Ni2BiSbP2 (P21)

Ni2BiSbP2 was modelled from PtSbAs (P213; itself a constructed crystal) by replacing 50% of the Sb by Bi in an ordered pattern, then replacing Pt by Ni, then replacing As by P.

How was it computed?
The geometry is from r2SCAN (VASP, 450 eV cutoff) under symmetry constraints. Single-point runs followed with the hybrid HSE06 (VASP). Values from PBEsol (VASP) and the machine-learned potential PET-OMat-S follow a separate relaxation.

Computing times, on virtual CPUs of a shared Intel Xeon server
Method | k-points | One run
r2SCAN (VASP) | 5×5×5 | not given
r2SCAN (GPAW) | 5×5×5 | 5.7 min on 8 CPUs
PBEsol (VASP) | 5×5×5 | not given
SCAN (VASP) | 5×5×5 | not given
MS-PBEl (VASP) | 5×5×5 | not given
HSE06 (VASP) | 6×6×6 | not given
PET-OMat-S | n/a | under 1 s on 1 CPU
PBEsol+DMFT (w2dynamics) | 6×6×6 | not given
One run is the wall time to compute the 12-atom cell from scratch, at fixed geometry with those k-points, plus any analysis of its bands, orbitals and charges, which differs between methods. HSE06 (VASP) takes its exact exchange from every second k-point along each axis. DMFT's k-points and times are for primitive cells, which can have fewer atoms, and one run covers its bands and all the iterations of its loop.

The properties listed below are for a state with no moment on Ni. The formation energy's elemental references include orthorhombic P. HSE06 tends to make a metal's bands too wide and its moments too large, so a GGA is often nearer to measurement. The density of states is a broadened average over interpolated bands, and can be 20% or more from the value at the Fermi level itself. The k-mesh alone can make changes of about 3% in the density of states, so its trend here is hardly resolved.

What does the calculation predict?
Method | Formation energy (eV/atom) | Volume per atom (Å³) | Bulk modulus (GPa) | Density of states within 0.4 eV of E_F (states/eV per atom)
r2SCAN | −0.156 | 17.33 | n/a | 0.37
HSE06 | n/a | n/a | n/a | 0.25
PBEsol | −0.231 | 16.91 | n/a | 0.42
PET-OMat-S | −0.172 | 17.54 | 104 | n/a

It has no band gap in r2SCAN. It has none in HSE06 either. Dynamical mean-field theory (PBEsol+DMFT in w2dynamics; U = 8.5 eV and J = 0.93 eV on Ni d; a static U of 2 eV on P p and 2 eV on Sb p) describes the paramagnet at 600 K. Such results depend on U and J, and some true Mott insulators stay metals. The paramagnet is a Fermi liquid. It has a mass enhancement of 1.1 and no large unscreened d moment.

What is known of its stability?
At 0 K, PET-OMat-S finds no imaginary vibration at the zone centre.

Where are the atoms?
data_Ni2BiSbP2
_symmetry_space_group_name_H-M 'P21'
_symmetry_Int_Tables_number 4
_cell_length_a 5.922
_cell_length_b 5.932
_cell_length_c 5.923
_cell_angle_alpha 90
_cell_angle_beta 91.51
_cell_angle_gamma 90
loop_
_atom_site_label
_atom_site_fract_x
_atom_site_fract_y
_atom_site_fract_z
P1 0.3713 0.6292 0.1184
P2 0.1257 0.3749 0.6305
Bi1 0.6317 0.3715 0.3796
Sb1 0.1216 0.127 0.1245
Ni1 0.0331 0.5262 0.2715
Ni2 0.5214 0.9712 0.214